Relaxed crystal structures

Bi10Se3 (R-3m), relaxed in r2SCAN+D4:
{"group": "R-3m", "cell": {"a": 4.36, "c": 79.661}, "sites": [["Se", "3a", 0, 0, 0], ["Bi", "6c", 0, 0, 0.3559], ["Se", "6c", 0, 0, 0.7075], ["Bi", "6c", 0, 0, 0.0719], ["Bi", "6c", 0, 0, 0.4264], ["Bi", "6c", 0, 0, 0.7932], ["Bi", "6c", 0, 0, 0.1478]]}

Bi10Se3 (R-3m), relaxed in r2SCAN+rVV10:
{"group": "R-3m", "cell": {"a": 4.358, "c": 78.788}, "sites": [["Se", "3a", 0, 0, 0], ["Bi", "6c", 0, 0, 0.3561], ["Se", "6c", 0, 0, 0.7079], ["Bi", "6c", 0, 0, 0.072], ["Bi", "6c", 0, 0, 0.4267], ["Bi", "6c", 0, 0, 0.7931], ["Bi", "6c", 0, 0, 0.148]]}

Bi6Se (R-3m), relaxed in r2SCAN+D4:
{"group": "R-3m", "cell": {"a": 4.419, "c": 128.539}, "sites": [["Se", "3a", 0, 0, 0], ["Bi", "6c", 0, 0, 0.6804], ["Se", "6c", 0, 0, 0.3582], ["Bi", "6c", 0, 0, 0.0434], ["Bi", "6c", 0, 0, 0.723], ["Bi", "6c", 0, 0, 0.4098], ["Bi", "6c", 0, 0, 0.0894], ["Bi", "6c", 0, 0, 0.7761], ["Bi", "6c", 0, 0, 0.4556], ["Bi", "6c", 0, 0, 0.1422], ["Bi", "6c", 0, 0, 0.8219]]}

Bi16Se3 (R-3m), relaxed in r2SCAN+D4:
{"group": "R-3m", "cell": {"a": 4.4, "c": 117.029}, "sites": [["Se", "3a", 0, 0, 0], ["Bi", "6c", 0, 0, 0.3485], ["Se", "6c", 0, 0, 0.6941], ["Bi", "6c", 0, 0, 0.0481], ["Bi", "6c", 0, 0, 0.3957], ["Bi", "6c", 0, 0, 0.7514], ["Bi", "6c", 0, 0, 0.0989], ["Bi", "6c", 0, 0, 0.4546], ["Bi", "6c", 0, 0, 0.8022], ["Bi", "6c", 0, 0, 0.1595]]}

Bi16Se3 (R-3m), relaxed in optB88-vdW:
{"group": "R-3m", "cell": {"a": 4.452, "c": 115.864}, "sites": [["Se", "3a", 0, 0, 0], ["Bi", "6c", 0, 0, 0.3487], ["Se", "6c", 0, 0, 0.6947], ["Bi", "6c", 0, 0, 0.048], ["Bi", "6c", 0, 0, 0.3959], ["Bi", "6c", 0, 0, 0.7514], ["Bi", "6c", 0, 0, 0.0993], ["Bi", "6c", 0, 0, 0.4546], ["Bi", "6c", 0, 0, 0.8026], ["Bi", "6c", 0, 0, 0.1593]]}

Bi8Se (P-3m1), relaxed in r2SCAN+D4:
{"group": "P-3m1", "cell": {"a": 4.413, "c": 17.611}, "sites": [["Se", "1a", 0, 0, 0], ["Bi", "2d", "1/3", "2/3", 0.1031], ["Bi", "2d", "2/3", "1/3", 0.2067], ["Bi", "2c", 0, 0, 0.334], ["Bi", "2d", "1/3", "2/3", 0.4353]]}

Bi17Se4 (R-3m), relaxed in r2SCAN+D4:
{"group": "R-3m", "cell": {"a": 4.433, "c": 125.427}, "sites": [["Bi", "3a", 0, 0, 0], ["Se", "6c", 0, 0, 0.6791], ["Bi", "6c", 0, 0, 0.3604], ["Se", "6c", 0, 0, 0.0379], ["Bi", "6c", 0, 0, 0.7238], ["Bi", "6c", 0, 0, 0.4036], ["Bi", "6c", 0, 0, 0.0909], ["Bi", "6c", 0, 0, 0.7707], ["Bi", "6c", 0, 0, 0.458], ["Bi", "6c", 0, 0, 0.1379], ["Bi", "6c", 0, 0, 0.8267]]}

Bi (P-3m1), no spin, relaxed in r2SCAN+D4:
{"group": "P-3m1", "cell": {"a": 4.479, "c": 29.358}, "sites": [["Bi", "2d", "2/3", "1/3", 0.0423], ["Bi", "2c", 0, 0, 0.0978], ["Bi", "2d", "1/3", "2/3", 0.1826], ["Bi", "2d", "2/3", "1/3", 0.2381], ["Bi", "2c", 0, 0, 0.3233], ["Bi", "2d", "1/3", "2/3", 0.3793], ["Bi", "2d", "2/3", "1/3", 0.4718]]}

Bi20Se3 (P-3m1), relaxed in r2SCAN+D4:
{"group": "P-3m1", "cell": {"a": 4.397, "c": 48.077}, "sites": [["Se", "1a", 0, 0, 0], ["Bi", "2d", "1/3", "2/3", 0.0369], ["Se", "2d", "2/3", "1/3", 0.0669], ["Bi", "2c", 0, 0, 0.1172], ["Bi", "2d", "1/3", "2/3", 0.1519], ["Bi", "2d", "2/3", "1/3", 0.2066], ["Bi", "2c", 0, 0, 0.2412], ["Bi", "2d", "1/3", "2/3", 0.2958], ["Bi", "2d", "2/3", "1/3", 0.3306], ["Bi", "2c", 0, 0, 0.3888], ["Bi", "2d", "2/3", "1/3", 0.4239], ["Bi", "2d", "1/3", "2/3", 0.4825]]}

Bi4Se (R-3m), relaxed in r2SCAN+D4:
{"group": "R-3m", "cell": {"a": 4.37, "c": 185.131}, "sites": [["Bi", "6c", 0, 0, 0.3378], ["Se", "6c", 0, 0, 0.0182], ["Bi", "6c", 0, 0, 0.6927], ["Se", "6c", 0, 0, 0.3692], ["Bi", "6c", 0, 0, 0.0455], ["Se", "6c", 0, 0, 0.72], ["Bi", "6c", 0, 0, 0.3999], ["Bi", "6c", 0, 0, 0.0756], ["Bi", "6c", 0, 0, 0.7566], ["Bi", "6c", 0, 0, 0.4323], ["Bi", "6c", 0, 0, 0.1133], ["Bi", "6c", 0, 0, 0.789], ["Bi", "6c", 0, 0, 0.4709], ["Bi", "6c", 0, 0, 0.8134], ["Bi", "6c", 0, 0, 0.1621]]}

BiSe (Cmcm), relaxed in r2SCAN+D4:
{"group": "Cmcm", "cell": {"a": 4.545, "b": 12.632, "c": 3.859}, "sites": [["Bi", "4c", 0, 0.3814, 0.25], ["Se", "4c", 0, 0.143, 0.25]]}

Bi20Se3 (R-3m), relaxed in r2SCAN+D4:
{"group": "R-3m", "cell": {"a": 4.451, "c": 138.104}, "sites": [["Se", "3a", 0, 0, 0], ["Bi", "6c", 0, 0, 0.346], ["Se", "6c", 0, 0, 0.6895], ["Bi", "6c", 0, 0, 0.0399], ["Bi", "6c", 0, 0, 0.3852], ["Bi", "6c", 0, 0, 0.737], ["Bi", "6c", 0, 0, 0.0823], ["Bi", "6c", 0, 0, 0.4339], ["Bi", "6c", 0, 0, 0.7791], ["Bi", "6c", 0, 0, 0.1307], ["Bi", "6c", 0, 0, 0.4759], ["Bi", "6c", 0, 0, 0.8274]]}

Bi20Se3 (P-3m1), relaxed in r2SCAN+D4:
{"group": "P-3m1", "cell": {"a": 4.447, "c": 46.457}, "sites": [["Se", "1a", 0, 0, 0], ["Bi", "2d", "1/3", "2/3", 0.0381], ["Se", "2d", "2/3", "1/3", 0.0679], ["Bi", "2d", "1/3", "2/3", 0.1222], ["Bi", "2c", 0, 0, 0.1575], ["Bi", "2d", "2/3", "1/3", 0.213], ["Bi", "2d", "1/3", "2/3", 0.2484], ["Bi", "2c", 0, 0, 0.3031], ["Bi", "2d", "2/3", "1/3", 0.3384], ["Bi", "2d", "1/3", "2/3", 0.3927], ["Bi", "2c", 0, 0, 0.4281], ["Bi", "2d", "2/3", "1/3", 0.4823]]}
